Relaxed structures from a DFT study of these cases:
- tris(tert-butoxy)(hydroxy)silane adsorbed on methylated amorphous SiO2 (a model of SiOCH), with 2.8 Si-CH3 and 1.4 OH per nm²
- the reaction O-H* + Si(OH)(OtBu)3 → O-Si(OH)(OtBu)2* + tBuOH (Si(OH)(OtBu)3 = tris(tert-butoxy)(hydroxy)silane) on methylated amorphous SiO2 (a model of SiOCH), with 2.8 Si-CH3 and 1.4 OH per nm²
- the reaction OH* + Si(OH)(OtBu)3 → C12H27O4Si* + H2O (Si(OH)(OtBu)3 = tris(tert-butoxy)(hydroxy)silane) on methylated amorphous SiO2 (a model of SiOCH), with 2.8 Si-CH3 and 1.4 OH per nm²
- the reaction Si(OH)(OtBu)3 → C12H27O4Si* + H* (by O-H scission, opening one of the surface's Si-O bonds; Si(OH)(OtBu)3 = tris(tert-butoxy)(hydroxy)silane) on methylated amorphous SiO2 (a model of SiOCH), with 2.8 Si-CH3 and 1.4 OH per nm²
- the reaction O-H* + Si(OH)(OtBu)3 → O-Si(OtBu)3* + H2O (Si(OH)(OtBu)3 = tris(tert-butoxy)(hydroxy)silane) on methylated amorphous SiO2 (a model of SiOCH), with 2.8 Si-CH3 and 1.4 OH per nm²

They can include metastable forms and reference structures, such as a clean host or a free molecule. Learned potentials proposed many of the starting structures, and made any amorphous part.

A slab (C16H48O60Si30), relaxed in r2SCAN+rVV10 with the first 34 atoms held:
154
Lattice="12.0481 0 0 -0.1842 12.0409 0 0 0 35" pbc="T T F"
H 6.495 8.504 6
H 1.397 2.37 6.221
H 5.891 4.253 6.189
H 11.44 11.547 6.236
O 0.269 11.59 6.618
O 0.771 2.226 6.933
O 8.161 3.645 7.092
H 10.634 4.226 7.212
Si 6.606 3.958 7.436
Si 6.571 8.685 7.449
Si 0.771 0.764 7.654
O 7.192 10.182 7.744
H 2.94 4.14 7.884
Si 9.444 3.98 8.027
O 5.941 2.668 8.148
O 7.549 7.546 8.092
O 5.076 8.57 8.086
O 2.237 0.405 8.21
O 6.488 5.182 8.481
O 9.145 0.083 8.704
O 11.695 0.874 8.784
O 9.067 5.368 8.81
O 3.884 10.753 8.875
O 9.703 2.679 8.951
Si 7.654 6.183 8.968
Si 7.948 10.878 9
Si 3.326 0.06 9.346
Si 10.2 1.178 9.301
Si 4.285 9.267 9.312
O 8.806 9.659 9.647
O 2.968 8.441 9.835
O 6.863 11.426 10.101
O 5.329 9.28 10.562
O 2.308 11.819 10.685
Si 3.019 4.296 9.329
O 3.024 5.892 9.461
O 4.473 1.162 9.66
Si 5.367 2.512 9.668
O 4.385 3.743 9.991
O 1.803 3.6 10.145
O 7.31 6.46 10.519
Si 2.855 7.021 10.572
O 6.536 2.617 10.804
O 10.327 1.092 10.904
Si 9.202 9.483 11.213
O 1.405 6.787 11.268
O 11.727 3.267 11.53
O 10.676 10.038 11.485
O 4.134 7.031 11.582
Si 1.298 3.312 11.659
O 9.024 7.967 11.717
Si 7.092 11.466 11.716
O 9.033 3.164 11.85
Si 10.461 2.346 11.922
Si 4.97 8.4 11.917
Si 7.581 2.41 12.029
Si 7.678 7.093 11.952
Si 2.005 0.293 12.134
O 7.938 0.843 12.067
O 8.165 10.34 12.095
O 1.966 1.928 12.207
O 0.318 11.83 12.346
O 6.409 7.961 12.517
O 1.691 4.574 12.634
Si 1.158 6.116 12.728
O 5.863 11.265 12.748
Si 11.401 10.634 12.802
O 3.978 9.246 12.868
O 8.009 5.973 13.046
O 11.697 6.117 13.334
O 0.213 9.367 13.335
O 2.745 11.616 13.258
O 10.738 1.86 13.419
O 7.07 2.762 13.526
O 1.916 7.179 13.716
H 9.198 3.871 13.806
O 10.349 11.294 13.852
Si 3.359 10.282 13.955
Si 1.127 8.482 14.33
Si 5.969 11.248 14.414
Si 10.322 0.744 14.519
Si 8.496 5.789 14.588
O 9.128 4.284 14.676
H 7.089 9.131 14.713
H 8.291 10.414 14.745
O 6.218 0.732 14.927
O 8.771 1.058 14.883
Si 7.359 1.883 14.909
Si 11.316 6.43 14.917
O 2.26 9.494 14.868
O 9.737 6.796 14.96
O 4.534 10.705 14.954
C 7.286 10.146 15.061
H 6.197 5.658 15.44
O 0.078 7.812 15.39
H 11.476 4.101 15.699
O 11.296 0.976 15.77
C 7.12 6.147 15.752
H 6.94 7.225 15.767
H 0.911 5.018 16.022
C 11.867 5.067 16.019
H 7.254 10.151 16.154
H 6.27 3.543 16.325
C 7.106 2.853 16.448
H 11.214 9.112 16.359
H 11.095 0.533 16.619
H 7.985 3.416 16.749
O 10.874 9.961 16.674
H 7.353 5.838 16.772
H 1.198 11.057 16.933
H 11.543 5.246 17.047
H 6.837 2.158 17.244
H 1.474 8.534 17.389
H 9.583 7.43 17.471
H 10.035 2.376 17.727
H 2.734 11.385 17.733
C 1.663 11.252 17.9
H 3.044 8.874 18.121
H 8.197 0.672 18.157
O 10.475 11.916 18.18
H 1.44 0.143 18.298
C 1.974 8.793 18.321
Si 10.753 10.304 18.253
H 7.38 8.184 18.408
C 9.957 7.295 18.488
H 11.04 7.442 18.495
C 10.448 2.175 18.716
H 11.532 2.292 18.66
H 9.755 6.266 18.795
C 1.428 10.103 18.873
H 1.81 7.987 19.04
O 9.477 9.629 18.995
O 0.015 9.908 19.126
C 8.577 0.569 19.174
C 10.087 0.768 19.172
H 10.053 2.909 19.42
C 7.765 8.059 19.422
C 9.272 8.272 19.438
H 8.137 11.617 19.54
H 8.096 1.32 19.805
H 7.513 7.056 19.771
H 7.276 8.788 20.07
H 3.134 10.517 20.133
C 2.052 10.413 20.227
C 10.689 0.473 20.539
H 11.772 0.599 20.515
H 1.647 11.343 20.628
C 9.829 8.143 20.851
H 10.9 8.346 20.852
H 1.838 9.609 20.933
H 10.281 11.492 20.852
H 9.657 7.138 21.241
H 10.276 1.157 21.282
H 9.337 8.858 21.512

A slab (C16H48O60Si30), relaxed in r2SCAN+rVV10 with the first 34 atoms held:
154
Lattice="12.0481 0 0 -0.1842 12.0409 0 0 0 35" pbc="T T F"
H 6.495 8.504 6
H 1.397 2.37 6.221
H 5.891 4.253 6.189
H 11.44 11.547 6.236
O 0.269 11.59 6.618
O 0.771 2.226 6.933
O 8.161 3.645 7.092
H 10.634 4.226 7.212
Si 6.606 3.958 7.436
Si 6.571 8.685 7.449
Si 0.771 0.764 7.654
O 7.192 10.182 7.744
H 2.94 4.14 7.884
Si 9.444 3.98 8.027
O 5.941 2.668 8.148
O 7.549 7.546 8.092
O 5.076 8.57 8.086
O 2.237 0.405 8.21
O 6.488 5.182 8.481
O 9.145 0.083 8.704
O 11.695 0.874 8.784
O 9.067 5.368 8.81
O 3.884 10.753 8.875
O 9.703 2.679 8.951
Si 7.654 6.183 8.968
Si 7.948 10.878 9
Si 3.326 0.06 9.346
Si 10.2 1.178 9.301
Si 4.285 9.267 9.312
O 8.806 9.659 9.647
O 2.968 8.441 9.835
O 6.863 11.426 10.101
O 5.329 9.28 10.562
O 2.308 11.819 10.685
Si 3.018 4.298 9.329
O 3.023 5.893 9.462
O 4.474 1.162 9.662
Si 5.368 2.514 9.672
O 4.384 3.744 9.991
O 1.8 3.602 10.145
O 7.304 6.463 10.516
Si 2.851 7.021 10.574
O 6.532 2.628 10.819
O 10.324 1.086 10.901
Si 9.197 9.48 11.215
O 1.405 6.783 11.274
O 11.727 3.259 11.536
O 10.674 10.025 11.49
O 4.131 7.035 11.583
Si 1.298 3.312 11.66
O 9.014 7.966 11.722
Si 7.091 11.469 11.716
Si 10.466 2.332 11.924
O 9.04 3.159 11.863
Si 4.966 8.402 11.918
Si 7.582 2.411 12.04
Si 7.668 7.091 11.953
Si 1.999 0.296 12.128
O 7.94 0.846 12.053
O 8.169 10.348 12.099
O 1.972 1.929 12.204
O 0.306 11.842 12.317
O 6.404 7.967 12.519
O 1.69 4.569 12.639
Si 1.158 6.112 12.736
Si 11.441 10.609 12.784
O 5.864 11.282 12.753
O 3.978 9.252 12.874
O 7.984 5.964 13.041
O 11.697 6.129 13.335
O 0.311 9.366 13.261
O 2.721 11.607 13.257
O 10.754 1.817 13.409
O 7.093 2.743 13.551
H 9.222 3.893 13.729
O 1.94 7.162 13.72
O 10.429 11.228 13.906
Si 3.357 10.288 13.956
Si 1.139 8.465 14.318
Si 5.963 11.254 14.419
Si 10.354 0.701 14.511
O 9.185 4.285 14.612
Si 8.505 5.771 14.574
H 7.024 9.105 14.74
H 8.26 10.356 14.696
O 8.786 0.959 14.82
Si 7.412 1.844 14.916
Si 11.299 6.476 14.916
O 9.711 6.817 14.941
O 2.276 9.476 14.886
O 6.232 0.73 14.956
H 3.239 1.651 15.038
O 4.523 10.728 14.956
C 7.261 10.122 15.054
H 1.5 2.005 15.164
O 0.064 7.851 15.352
H 2.696 3.26 15.542
H 6.256 5.44 15.496
C 2.48 2.19 15.607
H 11.465 4.156 15.729
H 6.836 7.09 15.744
O 11.274 0.994 15.78
C 7.129 6.038 15.761
C 11.84 5.13 16.041
H 0.884 5.092 16.06
H 7.258 10.156 16.147
H 11.516 0.392 16.518
C 7.335 2.749 16.51
H 10.138 10.181 16.456
H 6.467 3.405 16.568
H 8.237 3.325 16.701
H 2.032 9.708 16.737
H 7.423 5.792 16.782
O 2.229 0.305 17.022
H 4.611 1.331 17.136
C 2.494 1.73 17.057
H 11.505 5.32 17.064
H 7.227 1.995 17.293
H 0.45 2.348 17.427
H 11.161 9.072 17.371
C 10.325 9.766 17.449
H 9.444 0.254 17.576
H 4.162 2.986 17.595
O 1.721 9.817 17.647
C 3.873 1.935 17.667
H 9.435 9.212 17.755
C 1.435 2.455 17.879
H 1.677 3.519 17.928
O 11.777 11.625 17.947
Si 1.347 11.34 18.078
C 10.636 10.868 18.451
C 9.491 11.866 18.553
H 3.869 1.656 18.722
H 3.936 10.111 18.774
H 1.408 2.067 18.9
H 8.594 11.37 18.932
H 9.939 0.638 19.231
H 4.46 11.745 19.217
C 4.103 10.793 19.609
O 1.771 11.571 19.626
H 11.76 9.545 19.742
C 10.955 10.278 19.815
H 2.137 8.955 20.12
H 10.071 9.771 20.207
H 4.882 10.372 20.248
C 2.825 10.979 20.422
H 11.256 11.057 20.516
C 2.335 9.636 20.949
H 3.576 0.879 21.182
H 1.42 9.767 21.528
H 3.091 9.185 21.595
C 3.058 11.955 21.567
H 2.316 0.067 22.123
H 3.818 11.571 22.25

A slab (C16H48O60Si30), relaxed in r2SCAN+rVV10 with the first 34 atoms held:
154
Lattice="12.0481 0 0 -0.1842 12.0409 0 0 0 35" pbc="T T F"
H 6.495 8.504 6
H 1.397 2.37 6.221
H 5.891 4.253 6.189
H 11.44 11.547 6.236
O 0.269 11.59 6.618
O 0.771 2.226 6.933
O 8.161 3.645 7.092
H 10.634 4.226 7.212
Si 6.606 3.958 7.436
Si 6.571 8.685 7.449
Si 0.771 0.764 7.654
O 7.192 10.182 7.744
H 2.94 4.14 7.884
Si 9.444 3.98 8.027
O 5.941 2.668 8.148
O 7.549 7.546 8.092
O 5.076 8.57 8.086
O 2.237 0.405 8.21
O 6.488 5.182 8.481
O 9.145 0.083 8.704
O 11.695 0.874 8.784
O 9.067 5.368 8.81
O 3.884 10.753 8.875
O 9.703 2.679 8.951
Si 7.654 6.183 8.968
Si 7.948 10.878 9
Si 3.326 0.06 9.346
Si 10.2 1.178 9.301
Si 4.285 9.267 9.312
O 8.806 9.659 9.647
O 2.968 8.441 9.835
O 6.863 11.426 10.101
O 5.329 9.28 10.562
O 2.308 11.819 10.685
Si 3.015 4.299 9.331
O 3.005 5.894 9.466
O 4.471 1.165 9.661
Si 5.366 2.515 9.67
O 4.385 3.748 9.989
O 1.803 3.6 10.154
O 7.307 6.463 10.516
Si 2.845 7.023 10.579
O 6.53 2.618 10.817
O 10.324 1.09 10.903
Si 9.201 9.483 11.214
O 1.404 6.796 11.292
O 11.725 3.263 11.535
O 10.672 10.042 11.489
O 4.134 7.026 11.579
Si 1.295 3.318 11.669
O 9.019 7.968 11.72
Si 7.095 11.468 11.712
Si 10.46 2.341 11.921
O 9.032 3.163 11.857
Si 4.965 8.396 11.913
Si 7.58 2.408 12.038
Si 7.674 7.091 11.951
Si 2.006 0.299 12.134
O 7.943 0.843 12.066
O 8.167 10.344 12.098
O 1.97 1.933 12.215
O 0.314 11.845 12.336
O 6.405 7.96 12.515
O 1.675 4.579 12.649
O 5.858 11.274 12.733
Si 1.147 6.126 12.755
Si 11.425 10.625 12.793
O 3.964 9.244 12.852
O 8 5.963 13.037
O 0.269 9.372 13.291
O 2.741 11.62 13.261
O 10.739 1.84 13.414
O 11.685 6.139 13.357
O 7.081 2.739 13.546
O 1.918 7.176 13.745
H 9.231 3.885 13.789
Si 3.352 10.275 13.946
O 10.397 11.261 13.893
Si 1.127 8.489 14.344
Si 5.976 11.226 14.394
Si 10.348 0.729 14.522
Si 8.491 5.785 14.58
H 7.106 9.101 14.597
O 9.156 4.293 14.661
H 8.292 10.391 14.756
O 6.239 0.698 14.944
O 8.794 1.016 14.885
Si 7.382 1.849 14.919
Si 11.288 6.498 14.936
O 2.265 9.499 14.879
O 4.547 10.682 14.931
O 9.697 6.829 14.957
C 7.279 10.094 15.014
H 6.221 5.475 15.446
O 0.047 7.874 15.382
H 3.373 2.289 15.592
H 1.598 2.323 15.65
C 7.086 6.077 15.727
H 6.794 7.128 15.677
O 11.337 0.992 15.751
H 11.48 4.179 15.753
H 0.872 5.145 16.122
C 11.829 5.161 16.072
H 7.192 10.03 16.101
C 2.508 2.476 16.233
H 1.507 11.931 16.293
H 10.421 10.227 16.428
H 3.274 11.938 16.409
C 7.165 2.786 16.48
H 6.207 3.309 16.486
H 11.382 0.49 16.589
H 2.539 3.514 16.571
H 7.964 3.494 16.667
H 7.344 5.854 16.764
C 2.536 0.088 16.954
H 11.461 5.343 17.084
H 7.146 2.057 17.295
H 9.165 11.159 17.278
C 2.529 1.532 17.425
C 9.884 10.341 17.372
H 9.333 9.416 17.548
H 0.416 9.477 17.642
H 10.904 2.761 17.711
H 4.655 1.657 17.759
H 2.315 11.433 17.796
O 1.333 1.823 18.199
O 11.501 11.874 18.189
C 3.73 1.808 18.32
H 9.564 3.731 18.33
H 9.514 1.967 18.471
C 10.169 2.84 18.513
C 10.85 10.608 18.515
C -0.136 9.52 18.581
H 3.704 2.837 18.683
H 11.439 8.549 18.738
Si 0.485 0.844 19.165
H 3.731 1.131 19.176
H 0.499 4.051 19.151
H 0.561 9.709 19.397
H 11.234 5.066 19.783
C 10.098 10.742 19.832
H 9.364 11.548 19.774
C 10.842 2.941 19.874
C 11.787 4.136 19.928
O 11.604 1.745 20.142
H 9.574 9.81 20.053
O 1.203 11.952 20.165
H 10.782 10.953 20.655
H 9.189 3.914 20.871
H 0.233 4.178 20.9
H 1.592 0.317 21.01
H 9.154 2.143 20.954
C 9.804 3.019 20.984
H 10.294 3.053 21.958

A slab (C16H48O60Si30), relaxed in r2SCAN+rVV10 with the first 34 atoms held:
154
Lattice="12.0481 0 0 -0.1842 12.0409 0 0 0 35" pbc="T T F"
H 6.495 8.504 6
H 1.397 2.37 6.221
H 5.891 4.253 6.189
H 11.44 11.547 6.236
O 0.269 11.59 6.618
O 0.771 2.226 6.933
O 8.161 3.645 7.092
H 10.634 4.226 7.212
Si 6.606 3.958 7.436
Si 6.571 8.685 7.449
Si 0.771 0.764 7.654
O 7.192 10.182 7.744
H 2.94 4.14 7.884
Si 9.444 3.98 8.027
O 5.941 2.668 8.148
O 7.549 7.546 8.092
O 5.076 8.57 8.086
O 2.237 0.405 8.21
O 6.488 5.182 8.481
O 9.145 0.083 8.704
O 11.695 0.874 8.784
O 9.067 5.368 8.81
O 3.884 10.753 8.875
O 9.703 2.679 8.951
Si 7.654 6.183 8.968
Si 7.948 10.878 9
Si 3.326 0.06 9.346
Si 10.2 1.178 9.301
Si 4.285 9.267 9.312
O 8.806 9.659 9.647
O 2.968 8.441 9.835
O 6.863 11.426 10.101
O 5.329 9.28 10.562
O 2.308 11.819 10.685
Si 3.018 4.296 9.329
O 3.021 5.891 9.462
O 4.473 1.163 9.66
Si 5.366 2.512 9.669
O 4.385 3.744 9.991
O 1.802 3.598 10.144
O 7.308 6.462 10.518
Si 2.854 7.021 10.573
O 6.533 2.619 10.809
O 10.324 1.09 10.903
Si 9.201 9.484 11.214
O 1.405 6.787 11.271
O 11.727 3.264 11.529
O 10.672 10.042 11.493
O 4.134 7.031 11.582
Si 1.297 3.309 11.658
O 9.022 7.968 11.719
Si 7.09 11.467 11.716
O 9.031 3.166 11.844
Si 10.459 2.345 11.919
Si 4.969 8.4 11.917
Si 7.58 2.412 12.032
Si 7.676 7.093 11.951
Si 2.005 0.292 12.135
O 7.934 0.845 12.069
O 8.164 10.343 12.096
O 1.968 1.927 12.208
O 0.315 11.835 12.342
O 6.408 7.962 12.518
O 1.69 4.572 12.633
Si 1.157 6.114 12.73
O 5.86 11.264 12.745
Si 11.407 10.634 12.806
O 3.977 9.244 12.87
O 8.002 5.968 13.041
O 11.695 6.113 13.334
O 0.228 9.367 13.323
O 2.74 11.613 13.259
O 10.73 1.859 13.415
O 7.081 2.765 13.534
O 1.916 7.173 13.721
H 9.206 3.87 13.8
O 10.368 11.289 13.874
Si 3.358 10.279 13.957
Si 1.129 8.481 14.328
Si 5.967 11.249 14.41
Si 10.331 0.746 14.524
Si 8.493 5.785 14.582
O 9.142 4.287 14.668
H 7.078 9.128 14.743
H 8.288 10.406 14.714
O 6.218 0.733 14.921
O 8.775 1.039 14.883
Si 7.367 1.875 14.911
Si 11.305 6.434 14.913
O 2.263 9.488 14.873
O 9.726 6.803 14.952
O 4.535 10.705 14.953
C 7.289 10.152 15.058
H 6.205 5.594 15.441
O 0.07 7.815 15.38
H 11.482 4.11 15.705
C 7.111 6.12 15.745
H 6.895 7.191 15.744
O 11.307 1.024 15.761
C 11.848 5.083 16.033
H 0.892 5.052 16.072
H 7.279 10.19 16.151
H 6.27 3.478 16.393
H 11.34 9.141 16.383
C 7.137 2.822 16.467
H 11.259 0.524 16.6
H 8.008 3.412 16.74
O 11.15 10.032 16.71
H 7.357 5.833 16.768
H 11.489 5.262 17.05
H 1.592 10.828 17.183
H 6.933 2.1 17.26
H 9.477 7.675 17.392
H 1.465 8.276 17.402
H 11.299 2.518 17.92
H 9.052 1.416 18.043
H 3.124 10.823 18.055
H 7.351 8.703 18.208
C 2.04 10.861 18.178
H 3.01 8.271 18.257
Si 11.003 10.345 18.293
O 10.999 11.979 18.255
C 9.77 7.487 18.428
C 1.93 8.36 18.384
H 10.861 7.482 18.498
H 1.776 11.81 18.648
H 9.411 6.495 18.71
C 11.512 2.186 18.937
O 9.594 9.863 18.943
H 0.539 2.022 19.026
H 1.581 7.532 19.006
C 1.573 9.69 19.033
C 9.254 1.105 19.068
C 10.752 0.904 19.248
C 7.655 8.543 19.244
O 0.136 9.715 19.214
H 8.72 0.174 19.264
C 9.174 8.545 19.352
H 11.222 2.974 19.634
H 7.246 7.591 19.585
H 8.885 1.877 19.746
H 7.236 9.343 19.856
H 3.256 9.717 20.39
C 2.166 9.777 20.433
C 11.087 0.405 20.647
H 0.11 0.225 20.742
C 9.619 8.328 20.792
H 10.706 8.385 20.863
H 1.889 10.72 20.905
H 10.373 11.517 20.868
H 1.794 8.959 21.051
H 9.291 7.351 21.152
H 10.795 1.153 21.386
H 9.186 9.096 21.437

A slab (C16H48O60Si30), relaxed in r2SCAN+rVV10 with the first 34 atoms held:
154
Lattice="12.0481 0 0 -0.1842 12.0409 0 0 0 35" pbc="T T F"
H 6.495 8.504 6
H 1.397 2.37 6.221
H 5.891 4.253 6.189
H 11.44 11.547 6.236
O 0.269 11.59 6.618
O 0.771 2.226 6.933
O 8.161 3.645 7.092
H 10.634 4.226 7.212
Si 6.606 3.958 7.436
Si 6.571 8.685 7.449
Si 0.771 0.764 7.654
O 7.192 10.182 7.744
H 2.94 4.14 7.884
Si 9.444 3.98 8.027
O 5.941 2.668 8.148
O 7.549 7.546 8.092
O 5.076 8.57 8.086
O 2.237 0.405 8.21
O 6.488 5.182 8.481
O 9.145 0.083 8.704
O 11.695 0.874 8.784
O 9.067 5.368 8.81
O 3.884 10.753 8.875
O 9.703 2.679 8.951
Si 7.654 6.183 8.968
Si 7.948 10.878 9
Si 3.326 0.06 9.346
Si 10.2 1.178 9.301
Si 4.285 9.267 9.312
O 8.806 9.659 9.647
O 2.968 8.441 9.835
O 6.863 11.426 10.101
O 5.329 9.28 10.562
O 2.308 11.819 10.685
Si 3.015 4.297 9.331
O 3.013 5.892 9.466
O 4.473 1.164 9.66
Si 5.366 2.514 9.67
O 4.384 3.746 9.989
O 1.803 3.598 10.151
O 7.311 6.461 10.52
Si 2.851 7.023 10.577
O 6.53 2.624 10.814
O 10.32 1.085 10.903
Si 9.208 9.484 11.21
O 1.404 6.794 11.281
O 11.724 3.257 11.532
O 10.687 10.025 11.478
O 4.136 7.03 11.581
Si 1.295 3.311 11.665
O 9.023 7.971 11.72
Si 7.092 11.467 11.712
O 9.034 3.162 11.848
Si 10.459 2.337 11.922
Si 4.968 8.4 11.918
Si 7.579 2.415 12.037
Si 7.678 7.096 11.953
Si 2.006 0.29 12.136
O 7.926 0.847 12.075
O 8.176 10.351 12.089
O 1.966 1.926 12.213
O 0.318 11.827 12.341
O 6.409 7.964 12.519
O 1.674 4.576 12.641
Si 1.147 6.124 12.741
O 5.854 11.257 12.73
Si 11.417 10.616 12.795
O 3.973 9.24 12.872
O 8.018 5.978 13.046
O 11.681 6.134 13.338
O 0.234 9.359 13.331
O 2.74 11.608 13.261
O 10.733 1.841 13.415
O 7.094 2.771 13.544
O 1.913 7.174 13.734
H 9.213 3.872 13.794
O 10.36 11.264 13.85
Si 3.351 10.273 13.962
Si 1.12 8.476 14.358
Si 5.96 11.25 14.393
Si 10.329 0.716 14.51
Si 8.503 5.784 14.587
H 8.267 10.367 14.56
O 9.179 4.298 14.66
O 6.212 0.734 14.904
O 8.776 1.018 14.873
Si 7.375 1.862 14.911
Si 11.307 6.446 14.927
H 7.043 9.13 14.854
O 2.261 9.489 14.887
O 4.537 10.701 14.95
O 9.718 6.816 14.995
C 7.305 10.176 15.029
H 6.244 5.433 15.446
O 0.069 7.812 15.403
H 11.608 4.084 15.539
O 11.318 0.957 15.747
C 7.089 6.064 15.726
H 6.763 7.104 15.652
C 11.835 5.045 16.001
H 7.416 10.346 16.101
H 0.864 5.104 16.181
H 9.901 9.192 16.435
C 7.167 2.775 16.489
H 6.219 3.315 16.502
H 11.21 0.46 16.583
H 7.978 3.463 16.705
H 7.344 5.866 16.768
O 10.189 10.049 16.757
H 11.333 5.076 16.97
H 7.127 2.02 17.278
H 7.267 8.706 17.577
H 0.565 9.555 17.709
H 9.917 2.28 17.786
H 11.102 7.53 17.763
H 5.901 10.832 17.757
H 0.364 2.053 17.853
O 10.783 11.953 18.225
Si 9.942 10.553 18.284
O 8.397 10.901 18.632
C 7.357 8.695 18.664
C 9.857 1.96 18.827
C 11.355 7.376 18.812
H 1.681 8.795 18.846
C 0.78 9.406 18.768
C 6.041 10.823 18.839
C 0.303 1.72 18.89
H 0.173 6.712 18.854
H 8.284 8.189 18.941
H 8.908 1.445 18.982
H 1.13 1.034 19.084
H 6.52 8.12 19.064
C 11.019 1.032 19.151
C 7.334 10.116 19.219
H 0.98 10.377 19.223
H 6.062 11.855 19.193
H 10.517 6.89 19.315
H 5.183 10.32 19.289
O 10.47 9.518 19.419
H 0.41 2.588 19.542
H 9.888 2.844 19.467
C 11.669 8.711 19.473
C 10.943 0.526 20.584
C 7.517 10.111 20.732
H 10.001 0.008 20.769
H 11.579 11.88 20.794
C -0.078 8.522 20.953
H 8.474 9.659 20.997
H 0.796 7.882 21.086
H 7.489 11.132 21.116
H 6.715 9.544 21.21
H 11.011 1.369 21.275
H 0.12 9.485 21.425
H 11.118 8.061 21.454

A slab (C16H48O60Si30), relaxed in r2SCAN+rVV10 with the first 34 atoms held:
154
Lattice="12.0481 0 0 -0.1842 12.0409 0 0 0 35" pbc="T T F"
H 6.495 8.504 6
H 1.397 2.37 6.221
H 5.891 4.253 6.189
H 11.44 11.547 6.236
O 0.269 11.59 6.618
O 0.771 2.226 6.933
O 8.161 3.645 7.092
H 10.634 4.226 7.212
Si 6.606 3.958 7.436
Si 6.571 8.685 7.449
Si 0.771 0.764 7.654
O 7.192 10.182 7.744
H 2.94 4.14 7.884
Si 9.444 3.98 8.027
O 5.941 2.668 8.148
O 7.549 7.546 8.092
O 5.076 8.57 8.086
O 2.237 0.405 8.21
O 6.488 5.182 8.481
O 9.145 0.083 8.704
O 11.695 0.874 8.784
O 9.067 5.368 8.81
O 3.884 10.753 8.875
O 9.703 2.679 8.951
Si 7.654 6.183 8.968
Si 7.948 10.878 9
Si 3.326 0.06 9.346
Si 10.2 1.178 9.301
Si 4.285 9.267 9.312
O 8.806 9.659 9.647
O 2.968 8.441 9.835
O 6.863 11.426 10.101
O 5.329 9.28 10.562
O 2.308 11.819 10.685
Si 3.009 4.298 9.332
O 3 5.893 9.473
O 4.472 1.164 9.664
Si 5.365 2.517 9.67
O 4.379 3.745 9.989
O 1.795 3.6 10.153
O 7.307 6.471 10.513
Si 2.848 7.025 10.585
O 6.534 2.632 10.812
O 10.324 1.082 10.903
Si 9.206 9.484 11.211
O 1.411 6.799 11.308
O 10.685 10.034 11.47
O 11.725 3.252 11.557
O 4.14 7.028 11.579
Si 1.296 3.32 11.672
O 9.025 7.973 11.719
Si 7.093 11.465 11.714
Si 10.466 2.32 11.937
O 9.041 3.147 11.878
Si 4.975 8.394 11.915
Si 7.574 2.414 12.042
Si 7.683 7.091 11.951
Si 2.011 0.303 12.129
O 7.923 0.848 12.064
O 8.185 10.359 12.097
O 1.97 1.934 12.216
O 0.326 11.83 12.346
O 6.415 7.964 12.517
O 1.684 4.577 12.649
O 5.865 11.255 12.746
Si 1.16 6.125 12.77
Si 11.444 10.596 12.777
O 3.971 9.247 12.854
O 8.025 5.955 13.017
O 0.288 9.344 13.269
O 2.756 11.637 13.258
O 10.76 1.789 13.421
O 11.703 6.13 13.378
O 7.065 2.758 13.543
H 9.244 3.892 13.721
O 1.937 7.17 13.762
Si 3.35 10.283 13.931
O 10.424 11.217 13.895
Si 1.136 8.479 14.351
Si 5.979 11.24 14.409
Si 10.304 0.674 14.504
O 9.206 4.278 14.605
Si 8.504 5.758 14.567
H 8.277 10.359 14.723
O 8.761 0.995 14.822
H 7.048 9.1 14.777
O 6.21 0.724 14.928
Si 7.37 1.86 14.911
O 2.257 9.524 14.87
O 4.535 10.687 14.943
Si 11.293 6.493 14.955
O 9.7 6.81 14.965
C 7.274 10.127 15.069
H 6.259 5.313 15.362
O 0.051 7.877 15.387
H 6.696 7.001 15.631
C 7.068 5.976 15.675
H 11.413 4.2 15.847
O 11.125 0.851 15.888
H 11.9 0.308 16.033
H 0.88 5.097 16.09
C 11.838 5.169 16.107
H 4.661 9.171 16.133
H 7.254 10.172 16.161
C 7.257 2.752 16.506
H 6.302 3.268 16.616
H 8.068 3.458 16.655
H 7.303 5.779 16.72
O 4.748 8.402 16.711
H 11.544 5.417 17.13
H 3.134 10.894 17.191
H 7.311 1.988 17.285
H 5.095 0.6 17.467
H 2.738 7.076 17.486
H 4.964 5.898 17.568
H 9.064 9.72 17.633
H 9.276 7.247 17.694
O 6.927 8.214 18.111
Si 5.383 8.716 18.18
C 3.031 10.833 18.275
H 2.044 5.798 18.506
C 2.556 6.763 18.515
H 2.713 9.823 18.54
O 5.405 10.306 18.524
C 4.978 0.544 18.551
C 4.793 5.637 18.614
H 2.251 11.531 18.589
H 4.345 4.641 18.65
C 8.991 7.258 18.748
C 8.701 9.741 18.662
H 7.989 10.561 18.768
H 4.244 1.29 18.863
H 5.935 0.781 19.019
H 8.514 6.306 18.992
H 1.9 7.494 18.993
C 8.035 8.414 19.009
C 4.347 11.189 18.958
H 5.757 5.602 19.126
C 3.872 6.653 19.279
O 4.504 7.95 19.314
H 9.552 9.926 19.321
H 9.893 7.36 19.354
C 7.559 8.406 20.457
C 4.225 11.074 20.472
H 6.864 9.228 20.641
C 3.62 6.284 20.734
H 7.05 7.469 20.688
H 3.114 5.32 20.804
H 3.95 10.057 20.753
H 3.466 11.762 20.848
H 5.178 11.321 20.944
H 8.409 8.517 21.133
H 2.995 7.042 21.209
H 4.564 6.224 21.28
